Relaxed structures from a DFT study of the reaction O-H* + InMe2(dmp) → O-InMe(dmp)* + CH4 (first ligand exchange; dmp = 3-dimethylaminopropyl) on hydroxylated β-Ga2O3(010), with 5.8 terminal OH and 5.8 bridging OH per nm²

They can include metastable forms and reference structures, such as a clean host or a free molecule. Learned potentials proposed many of the starting structures, and made any amorphous part.

A slab (C6Ga48H46InNO88), relaxed in r2SCAN+rVV10 with the first 64 atoms held:
190
Lattice="11.595 0 0 -2.9132 11.8541 0 0 0 30" pbc="T T F"
H 0.086 2.013 6
H 5.876 2.017 6.003
H 3.481 5.823 6.08
H 9.279 5.826 6.08
H 0.776 6.104 6.14
H 6.575 6.106 6.142
H 3.143 9.469 6.338
H 8.938 9.467 6.337
O 2.661 6.245 6.365
O 8.458 6.245 6.366
O -0.102 5.953 6.536
O 5.697 5.956 6.537
O 2.764 10.25 6.752
O 8.56 10.249 6.75
O -0.211 1.915 6.909
O 5.583 1.913 6.912
H -0.789 7.461 7.335
H 5.008 7.463 7.335
H 4.661 0.448 7.402
H 10.461 0.448 7.402
H -1.98 11.414 7.382
H 3.818 11.414 7.382
H 4.384 3.201 7.571
H 10.173 3.206 7.567
Ga 0.117 4.928 8.009
Ga 5.914 4.929 8.009
Ga 2.827 6.977 7.999
Ga 8.624 6.977 8
O 1.466 0.061 8.066
O 7.263 0.061 8.067
O -1.32 7.886 8.054
O 4.477 7.888 8.054
O 1.3 11.826 8.139
O 7.098 11.827 8.137
O 1.547 3.789 8.156
O 7.344 3.789 8.156
O 4.306 3.982 8.152
O 10.102 3.982 8.155
O 1.374 8.075 8.207
O 7.172 8.075 8.207
Ga 1.709 9.922 8.244
Ga 7.506 9.922 8.243
Ga 1.116 1.959 8.26
Ga 6.912 1.959 8.261
Ga 2.921 4.041 9.534
Ga 8.717 4.042 9.535
Ga 4.236 1.048 9.645
Ga 10.034 1.049 9.644
O 2.686 2.036 9.598
O 8.483 2.036 9.598
O 0.06 5.902 9.586
O 5.857 5.903 9.587
O 2.857 5.961 9.554
O 8.654 5.961 9.555
Ga -0.029 7.827 9.558
Ga 5.768 7.827 9.558
O 0.17 9.835 9.603
O 5.967 9.835 9.604
Ga -1.381 10.825 9.586
Ga 4.416 10.825 9.586
O 2.834 9.941 9.747
O 8.632 9.941 9.747
O 0.026 1.931 9.768
O 5.823 1.93 9.769
O 4.152 3.982 11.047
O 9.948 3.979 11.047
O -1.293 7.879 11.039
O 4.506 7.882 11.041
O 7.34 3.846 11.136
O 1.542 3.851 11.131
Ga -0.037 4.842 11.076
Ga 5.766 4.84 11.071
Ga 2.898 7.006 11.07
Ga 8.694 7.001 11.074
O 1.329 8.013 11.137
O 7.127 8.014 11.142
O 4.274 0.048 11.189
O 10.075 0.047 11.188
Ga 1.33 1.874 11.213
Ga 7.127 1.87 11.222
Ga 1.549 9.991 11.209
Ga 7.344 9.991 11.214
O -1.403 11.818 11.15
O 4.396 11.813 11.157
Ga 8.791 4.038 12.57
Ga 2.985 4.055 12.559
O 0.047 5.899 12.582
O 5.848 5.901 12.575
O 2.819 5.971 12.593
O 8.612 5.956 12.59
Ga -0.129 7.812 12.566
Ga 5.669 7.819 12.569
O 0.09 9.799 12.643
Ga 4.358 1.066 12.731
Ga 10.151 1.057 12.736
O 0.167 1.931 12.74
O 2.779 2.063 12.65
O 8.577 2.053 12.655
O 5.886 9.801 12.653
O 2.703 9.94 12.743
O 8.501 9.939 12.747
Ga -1.482 10.807 12.696
Ga 4.317 10.811 12.711
O 5.979 1.914 12.752
O 4.295 4.002 13.999
O 10.102 3.991 13.999
O -1.428 7.86 14.008
O 4.381 7.852 14.025
Ga 0.08 4.9 14.118
Ga 5.889 4.878 14.088
Ga 2.792 6.972 14.137
Ga 8.592 6.954 14.133
Ga 1.42 1.909 14.22
O 1.645 3.924 14.156
O 7.444 3.896 14.174
O 1.226 7.944 14.16
O 7.04 7.951 14.169
Ga 1.421 9.955 14.217
Ga 7.242 9.959 14.243
O -1.417 11.831 14.23
O 4.275 0.033 14.256
O 10.076 0.032 14.259
Ga 7.24 1.893 14.262
O 4.366 11.819 14.271
Ga 3.204 4.004 15.508
Ga 9.033 3.999 15.539
Ga -0.334 7.847 15.534
Ga 5.503 7.839 15.535
O 2.786 2.167 15.616
O 8.638 2.152 15.617
O 5.894 5.943 15.605
O 0.08 5.959 15.644
O 0.028 9.701 15.6
O 5.836 9.691 15.601
O 0.111 1.995 15.725
O 5.85 1.954 15.658
O 2.848 5.898 15.674
O 8.634 5.886 15.659
O 2.727 9.846 15.701
Ga 4.222 1.043 15.806
O 8.52 9.911 15.776
Ga -1.417 10.81 15.777
Ga 4.377 10.768 15.789
Ga 10.06 1.003 15.85
H 5.814 2.719 16.261
H -0.434 5.452 16.342
H 5.446 5.453 16.335
H 0.682 1.607 16.421
H 3.378 6.401 16.359
H 9.152 6.398 16.353
H 2.194 10.196 16.444
H 7.987 10.403 16.466
O 4.516 4.036 16.869
H -0.78 3.462 16.973
O 10.213 4.216 16.964
O 4.453 7.514 17.032
O -1.453 7.574 16.989
H -1.983 8.346 17.213
O 4.39 0.029 17.295
O 10.297 0.011 17.306
O -1.421 11.813 17.289
H 4.095 8.295 17.463
O 4.317 11.435 17.47
H -2.35 11.801 17.608
H 0.608 11.762 17.709
H 3.438 11.797 17.674
H 4.216 4.072 17.781
H 8.119 2.558 18.21
In 8.971 0.134 18.966
H 0.609 1.7 19.046
C 8 2.072 19.184
H 5.952 9.286 19.162
H 6.928 1.937 19.347
H 10.519 3.185 19.31
C 6.341 10.04 19.85
H 7.409 9.854 19.987
H 0.777 0.285 20.091
C 0.455 1.327 20.058
H 8.393 3.975 20.178
C 10.16 2.809 20.272
C 8.638 2.912 20.285
N 10.639 1.424 20.411
H 1.086 1.911 20.746
H 5.843 9.922 20.812
H 10.605 3.438 21.06
H 8.253 2.614 21.265
C 10.428 0.917 21.764
H 7.876 11.744 21.828
H 9.366 0.918 22.009
H 10.96 1.529 22.509

A slab (C6Ga48H46InNO88), relaxed in r2SCAN+rVV10 with the first 64 atoms held:
190
Lattice="11.595 0 0 -2.9132 11.8541 0 0 0 30" pbc="T T F"
H 0.086 2.013 6
H 5.876 2.017 6.003
H 3.481 5.823 6.08
H 9.279 5.826 6.08
H 0.776 6.104 6.14
H 6.575 6.106 6.142
H 3.143 9.469 6.338
H 8.938 9.467 6.337
O 2.661 6.245 6.365
O 8.458 6.245 6.366
O -0.102 5.953 6.536
O 5.697 5.956 6.537
O 2.764 10.25 6.752
O 8.56 10.249 6.75
O -0.211 1.915 6.909
O 5.583 1.913 6.912
H -0.789 7.461 7.335
H 5.008 7.463 7.335
H 4.661 0.448 7.402
H 10.461 0.448 7.402
H -1.98 11.414 7.382
H 3.818 11.414 7.382
H 4.384 3.201 7.571
H 10.173 3.206 7.567
Ga 0.117 4.928 8.009
Ga 5.914 4.929 8.009
Ga 2.827 6.977 7.999
Ga 8.624 6.977 8
O 1.466 0.061 8.066
O 7.263 0.061 8.067
O -1.32 7.886 8.054
O 4.477 7.888 8.054
O 1.3 11.826 8.139
O 7.098 11.827 8.137
O 1.547 3.789 8.156
O 7.344 3.789 8.156
O 4.306 3.982 8.152
O 10.102 3.982 8.155
O 1.374 8.075 8.207
O 7.172 8.075 8.207
Ga 1.709 9.922 8.244
Ga 7.506 9.922 8.243
Ga 1.116 1.959 8.26
Ga 6.912 1.959 8.261
Ga 2.921 4.041 9.534
Ga 8.717 4.042 9.535
Ga 4.236 1.048 9.645
Ga 10.034 1.049 9.644
O 2.686 2.036 9.598
O 8.483 2.036 9.598
O 0.06 5.902 9.586
O 5.857 5.903 9.587
O 2.857 5.961 9.554
O 8.654 5.961 9.555
Ga -0.029 7.827 9.558
Ga 5.768 7.827 9.558
O 0.17 9.835 9.603
O 5.967 9.835 9.604
Ga -1.381 10.825 9.586
Ga 4.416 10.825 9.586
O 2.834 9.941 9.747
O 8.632 9.941 9.747
O 0.026 1.931 9.768
O 5.823 1.93 9.769
O 4.153 3.98 11.047
O -1.292 7.877 11.041
O 4.506 7.887 11.04
O 7.338 3.848 11.136
O 1.544 3.85 11.127
O 9.947 3.981 11.051
Ga -0.035 4.84 11.075
Ga 5.765 4.842 11.072
Ga 2.901 7.007 11.069
Ga 8.693 7.004 11.069
O 1.329 8.011 11.138
O 7.127 8.017 11.141
O 4.275 0.046 11.188
O 10.074 0.05 11.189
Ga 1.33 1.871 11.211
Ga 7.128 1.871 11.223
Ga 1.547 9.989 11.21
Ga 7.343 9.994 11.215
O -1.402 11.815 11.152
O 4.394 11.815 11.156
Ga 8.786 4.042 12.573
Ga 2.986 4.053 12.558
O 0.047 5.888 12.588
O 5.845 5.907 12.574
O 2.825 5.971 12.588
O 8.607 5.96 12.584
Ga -0.127 7.804 12.567
Ga 5.669 7.827 12.57
O 0.091 9.793 12.645
Ga 4.36 1.06 12.733
Ga 10.15 1.062 12.737
O 0.168 1.935 12.732
O 2.781 2.057 12.651
O 8.575 2.059 12.655
O 5.885 9.809 12.652
O 2.701 9.939 12.746
O 8.499 9.942 12.75
Ga -1.48 10.803 12.699
Ga 4.313 10.813 12.709
O 5.977 1.915 12.75
O 4.298 4 13.998
O 10.082 4.005 14.02
O -1.421 7.851 14.014
O 4.378 7.858 14.025
O 1.663 3.926 14.14
Ga 0.083 4.87 14.114
Ga 5.884 4.888 14.088
Ga 2.797 6.964 14.134
Ga 8.584 6.97 14.118
Ga 1.428 1.896 14.213
O 7.436 3.904 14.177
O 1.229 7.93 14.166
O 7.032 7.962 14.162
Ga 1.423 9.952 14.223
Ga 7.242 9.978 14.248
O -1.417 11.824 14.237
O 4.268 0.032 14.26
O 10.075 0.051 14.269
Ga 7.231 1.894 14.263
O 4.36 11.822 14.266
Ga 3.206 4.003 15.504
Ga 9.006 4.003 15.546
Ga -0.316 7.829 15.531
Ga 5.5 7.85 15.533
O 0.063 2.086 15.61
O 2.771 2.17 15.633
O 8.613 2.156 15.62
O 0.08 5.924 15.645
O 8.616 5.915 15.648
O 5.887 5.952 15.607
O 0.034 9.684 15.594
O 5.836 9.701 15.605
O 5.833 1.956 15.654
O 2.849 5.896 15.674
O 2.73 9.857 15.711
Ga 4.208 1.038 15.815
O 8.522 9.912 15.768
Ga -1.409 10.8 15.786
Ga 4.379 10.781 15.789
Ga 10.071 1.053 15.853
H 5.795 2.723 16.252
H -0.418 5.432 16.349
H 5.434 5.462 16.334
H 9.152 6.428 16.323
H 0.565 2.051 16.436
H 3.381 6.401 16.357
H 2.195 10.225 16.447
H 8.004 10.415 16.46
O 4.516 4.041 16.87
O 10.133 4.161 17.029
O -1.407 7.538 17.011
O 4.45 7.522 17.031
O 4.399 0.021 17.298
O 10.356 0.053 17.294
H -1.884 8.324 17.297
H 4.072 8.304 17.444
O -1.343 11.683 17.356
O 4.347 11.464 17.465
H -2.279 11.832 17.606
H 0.613 11.734 17.7
H 3.472 11.826 17.679
H 4.208 4.064 17.779
H 9.702 4.605 17.767
H 8.188 2.521 18.223
In 9.032 0.102 18.948
H 0.75 1.531 19.115
H 6.024 9.25 19.05
C 8.101 2.057 19.211
H 10.694 3.031 19.272
H 7.035 1.947 19.422
C 6.378 9.981 19.779
H 7.44 9.798 19.957
H 0.817 0.094 20.139
C 0.547 1.151 20.115
H 8.604 3.968 20.154
C 10.319 2.716 20.251
C 8.802 2.894 20.275
N 10.727 1.314 20.427
H 5.838 9.83 20.713
H 1.185 1.694 20.831
H -0.795 3.346 21.017
H 8.42 2.645 21.27
C 10.457 0.833 21.778
H 7.876 11.653 21.865
H 9.388 0.864 21.988
H 10.98 1.44 22.533

A slab (C6Ga48H46InNO88), relaxed in r2SCAN+rVV10 with the first 64 atoms held:
190
Lattice="11.595 0 0 -2.9132 11.8541 0 0 0 30" pbc="T T F"
H 0.086 2.013 6
H 5.876 2.017 6.003
H 3.481 5.823 6.08
H 9.279 5.826 6.08
H 0.776 6.104 6.14
H 6.575 6.106 6.142
H 3.143 9.469 6.338
H 8.938 9.467 6.337
O 2.661 6.245 6.366
O 8.458 6.245 6.366
O -0.102 5.953 6.536
O 5.697 5.956 6.538
O 2.764 10.25 6.752
O 8.56 10.249 6.75
O -0.211 1.915 6.909
O 5.583 1.913 6.912
H -0.789 7.461 7.334
H 5.008 7.463 7.335
H 4.661 0.448 7.402
H 10.461 0.448 7.402
H -1.98 11.414 7.382
H 3.818 11.414 7.382
H 4.384 3.201 7.571
H 10.173 3.206 7.567
Ga 0.117 4.928 8.009
Ga 5.914 4.929 8.009
Ga 2.827 6.977 7.999
Ga 8.624 6.977 8
O 1.466 0.061 8.066
O 7.262 0.062 8.067
O -1.32 7.886 8.054
O 4.476 7.888 8.054
O 1.3 11.826 8.138
O 7.098 11.827 8.137
O 1.547 3.789 8.156
O 7.344 3.789 8.156
O 4.306 3.982 8.152
O 10.102 3.982 8.155
O 1.374 8.075 8.206
O 7.172 8.075 8.206
Ga 1.709 9.922 8.244
Ga 7.506 9.922 8.244
Ga 1.116 1.959 8.26
Ga 6.912 1.959 8.261
Ga 2.921 4.041 9.534
Ga 8.717 4.042 9.535
Ga 4.236 1.048 9.644
Ga 10.034 1.049 9.644
O 2.686 2.036 9.598
O 8.483 2.036 9.598
O 0.06 5.902 9.586
O 5.857 5.903 9.587
O 2.857 5.961 9.554
O 8.654 5.961 9.554
Ga -0.03 7.827 9.558
Ga 5.768 7.827 9.558
O 0.17 9.834 9.603
O 5.967 9.835 9.604
Ga -1.381 10.825 9.586
Ga 4.416 10.825 9.586
O 2.834 9.941 9.747
O 8.632 9.941 9.747
O 0.026 1.931 9.768
O 5.823 1.93 9.769
O 4.153 3.976 11.046
O 9.951 3.979 11.049
O -1.292 7.878 11.042
O 4.51 7.877 11.034
O 1.544 3.846 11.133
O 7.342 3.843 11.139
Ga -0.031 4.842 11.07
Ga 5.764 4.834 11.067
Ga 2.899 7.006 11.071
Ga 8.702 6.999 11.077
O 1.331 8.011 11.137
O 7.135 8.013 11.139
O 10.072 0.049 11.187
O 4.274 0.05 11.192
Ga 1.332 1.868 11.216
Ga 7.121 1.868 11.219
Ga 1.541 9.99 11.232
Ga 7.352 9.993 11.213
O -1.404 11.817 11.156
O 4.402 11.821 11.152
Ga 2.989 4.046 12.557
Ga 8.789 4.045 12.561
O 0.032 5.907 12.569
O 5.866 5.895 12.566
O 2.813 5.96 12.588
O 8.616 5.957 12.601
Ga -0.121 7.839 12.574
Ga 5.684 7.813 12.551
O 0.093 9.799 12.645
O 5.891 9.802 12.649
Ga 4.351 1.039 12.747
Ga 10.152 1.064 12.725
O 0.17 1.929 12.739
O 5.959 1.923 12.747
O 2.782 2.056 12.666
O 8.574 2.066 12.671
O 8.507 9.947 12.748
O 2.706 9.951 12.743
Ga -1.463 10.803 12.707
Ga 4.317 10.812 12.702
O 4.303 4.014 14.003
O 10.085 3.995 14.016
O 4.404 7.811 13.981
O -1.416 7.852 14.032
Ga 0.073 4.902 14.086
Ga 5.88 4.919 14.102
Ga 2.798 6.971 14.132
Ga 8.597 6.966 14.141
O 10.076 0.031 14.249
Ga 1.409 1.906 14.242
Ga 7.204 1.898 14.242
O 1.629 3.92 14.153
O 7.426 3.907 14.198
O 1.227 7.925 14.158
O 7.042 7.946 14.158
Ga 7.233 9.951 14.226
O 4.381 11.843 14.243
O 4.286 0.026 14.3
O -1.43 11.834 14.258
Ga 1.568 9.93 14.363
Ga 3.192 4.021 15.498
Ga 8.99 3.993 15.519
Ga -0.286 7.847 15.533
Ga 5.465 7.872 15.519
O 0.026 1.973 15.648
O 2.769 2.192 15.616
O 0.1 5.94 15.624
O 5.913 5.978 15.637
O 0.055 9.69 15.617
O 5.862 9.709 15.617
O 5.845 1.977 15.698
O 8.56 2.144 15.677
O 2.855 5.892 15.668
O 8.657 5.89 15.681
O 2.839 9.715 15.69
O 8.55 9.869 15.729
Ga 4.307 10.722 15.736
Ga 10.021 1.023 15.798
Ga 4.216 1.074 15.8
Ga -1.395 10.776 15.772
H -0.048 2.758 16.221
H 5.685 2.821 16.176
H -0.366 5.457 16.345
H 3.412 6.427 16.336
H 5.447 5.489 16.353
H 9.2 6.396 16.357
H 8.019 10.274 16.45
O 4.547 4.04 16.841
O 10.303 4.031 16.885
O 4.296 7.595 16.945
H 3.649 8.322 16.909
H 7.38 0.855 16.989
O -1.352 7.522 17.032
O 10.255 0.028 17.297
O 4.414 11.78 17.267
H -1.802 8.307 17.357
O -1.322 11.511 17.434
O 4.133 0.399 17.491
H 0.751 0.088 17.648
H 6.472 11.635 17.646
H 3.194 0.137 17.658
H 4.281 3.855 17.745
H 9.988 4.017 17.792
H 2.055 9.373 18.078
H 6.642 2.387 18.722
In 2.769 11.718 18.953
H 3.44 9.033 19.116
C 2.498 9.58 19.058
H -0.198 10.212 19.434
H 2.178 0.55 19.579
C 6.337 1.814 19.6
H 1.091 8.204 19.975
H 5.522 2.349 20.092
C 1.541 9.182 20.178
H 7.182 1.766 20.287
C 0.391 10.17 20.355
C 2.677 0.644 20.542
H 3.067 1.658 20.645
N 0.864 11.541 20.62
H 2.08 9.069 21.124
H -0.281 9.844 21.167
H 1.937 0.472 21.339
C 1.519 11.646 21.921
H 2.404 11.01 21.956
H 4.747 0.823 22.083
H 0.844 11.348 22.737

A slab (C6Ga48H46InNO88), relaxed in r2SCAN+rVV10 with the first 64 atoms held:
190
Lattice="11.595 0 0 -2.9132 11.8541 0 0 0 30" pbc="T T F"
H 0.086 2.013 6
H 5.876 2.017 6.003
H 3.481 5.823 6.08
H 9.279 5.826 6.08
H 0.776 6.104 6.14
H 6.575 6.106 6.142
H 3.143 9.469 6.338
H 8.938 9.467 6.337
O 2.661 6.245 6.365
O 8.458 6.245 6.366
O -0.102 5.953 6.536
O 5.697 5.956 6.537
O 2.764 10.25 6.752
O 8.56 10.249 6.75
O -0.211 1.915 6.909
O 5.583 1.913 6.912
H -0.789 7.461 7.335
H 5.008 7.463 7.335
H 4.661 0.448 7.402
H 10.461 0.448 7.402
H -1.98 11.414 7.382
H 3.818 11.414 7.382
H 4.384 3.201 7.571
H 10.173 3.206 7.567
Ga 0.117 4.928 8.009
Ga 5.914 4.929 8.009
Ga 2.827 6.977 7.999
Ga 8.624 6.977 8
O 1.466 0.061 8.066
O 7.263 0.061 8.067
O -1.32 7.886 8.054
O 4.477 7.888 8.054
O 1.3 11.826 8.139
O 7.098 11.827 8.137
O 1.547 3.789 8.156
O 7.344 3.789 8.156
O 4.306 3.982 8.152
O 10.102 3.982 8.155
O 1.374 8.075 8.207
O 7.172 8.075 8.207
Ga 1.709 9.922 8.244
Ga 7.506 9.922 8.243
Ga 1.116 1.959 8.26
Ga 6.912 1.959 8.261
Ga 2.921 4.041 9.534
Ga 8.717 4.042 9.535
Ga 4.236 1.048 9.645
Ga 10.034 1.049 9.644
O 2.686 2.036 9.598
O 8.483 2.036 9.598
O 0.06 5.902 9.586
O 5.857 5.903 9.587
O 2.857 5.961 9.554
O 8.654 5.961 9.555
Ga -0.029 7.827 9.558
Ga 5.768 7.827 9.558
O 0.17 9.835 9.603
O 5.967 9.835 9.604
Ga -1.381 10.825 9.586
Ga 4.416 10.825 9.586
O 2.834 9.941 9.747
O 8.632 9.941 9.747
O 0.026 1.931 9.768
O 5.823 1.93 9.769
O 4.151 3.977 11.046
O 9.952 3.967 11.044
O -1.295 7.885 11.041
O 4.505 7.883 11.042
O 1.541 3.844 11.135
O 7.34 3.843 11.127
Ga -0.037 4.837 11.064
Ga 5.766 4.837 11.067
Ga 2.898 7.003 11.075
Ga 8.694 7.001 11.08
O 1.331 8.015 11.145
O 7.127 8.017 11.139
O 4.272 0.041 11.185
O 10.076 0.048 11.186
Ga 1.332 1.868 11.216
Ga 7.126 1.868 11.222
Ga 1.553 9.987 11.216
Ga 7.345 9.992 11.208
O -1.402 11.815 11.155
O 4.397 11.813 11.157
Ga 2.99 4.041 12.56
Ga 8.787 4.039 12.561
O 0.049 5.903 12.561
O 5.839 5.903 12.565
O 2.815 5.96 12.597
O 8.622 5.953 12.586
Ga -0.144 7.818 12.576
Ga 5.675 7.82 12.569
Ga 4.359 1.052 12.73
Ga 10.15 1.058 12.73
O 5.975 1.902 12.748
O 2.78 2.049 12.655
O 8.577 2.05 12.655
O 0.092 9.799 12.658
O 5.886 9.812 12.652
O 8.499 9.955 12.743
Ga -1.477 10.81 12.707
Ga 4.318 10.827 12.721
O 0.175 1.916 12.754
O 2.707 9.953 12.757
O 4.295 3.994 14.002
O 10.107 3.959 14.001
O -1.427 7.854 14.033
O 4.38 7.855 14.023
O 7.416 3.882 14.123
Ga 0.084 4.868 14.062
Ga 5.882 4.888 14.079
Ga 2.798 6.964 14.138
O 7.034 7.945 14.148
Ga 1.424 1.89 14.237
O 1.648 3.898 14.152
Ga 8.588 6.905 14.179
O 1.245 7.955 14.175
Ga 1.438 9.953 14.241
Ga 7.234 9.955 14.221
O 4.272 0.029 14.261
O 10.073 0.047 14.269
Ga 7.234 1.911 14.264
O -1.421 11.813 14.262
O 4.38 11.84 14.28
Ga 3.201 3.998 15.506
Ga 8.976 4.112 15.5
Ga -0.311 7.829 15.538
Ga 5.517 7.841 15.52
O 2.785 2.159 15.628
O 0.151 5.937 15.573
O 5.882 5.937 15.603
O 0.042 9.686 15.626
O 5.846 9.697 15.598
O 5.85 1.958 15.672
O 8.632 2.241 15.654
O 2.864 5.893 15.679
O 8.652 5.904 15.673
O 8.533 9.852 15.724
Ga 4.226 1.037 15.81
Ga 10.034 1.067 15.815
O 0.107 1.979 15.786
O 2.742 9.9 15.753
Ga -1.423 10.763 15.798
Ga 4.4 10.8 15.814
H 5.776 2.746 16.242
H -0.4 5.465 16.238
H 5.434 5.453 16.334
H 3.411 6.394 16.353
H 0.67 1.52 16.452
H 7.985 10.205 16.456
H 2.205 10.297 16.475
H 9.479 7.171 16.715
O 4.51 4.025 16.877
O 10.215 4.263 17.005
O 4.468 7.518 17.026
H -0.772 3.514 17.074
O -1.306 7.559 17.115
O 4.387 0.022 17.3
O 10.198 0.037 17.303
O -1.454 11.838 17.273
H 4.074 8.302 17.418
O 4.545 11.542 17.452
H 6.639 0.127 17.713
H -2.29 11.696 17.743
H 0.599 11.745 17.695
H 6.39 11.729 17.658
H 4.19 4.049 17.783
H 7.653 6.552 17.961
H 7.335 4.144 18.311
H 1.172 6.189 18.434
H 8.808 2.472 18.464
In 10.116 5.765 18.686
C 7.999 6.121 18.901
H 10.439 2.206 19.085
C 7.31 4.794 19.195
C 0.602 5.682 19.214
H 0.918 4.638 19.26
C 9.41 2.429 19.371
H 6.248 4.943 19.425
H 7.804 6.843 19.698
H 9.043 1.6 19.994
N 9.353 3.701 20.091
H 0.82 6.154 20.172
C 7.957 4.079 20.376
H 7.383 3.19 20.677
H -0.433 3.323 21.075
H 7.966 4.764 21.229
C 10.138 3.608 21.318
H 10.158 4.576 21.821
H 9.726 2.86 22.012
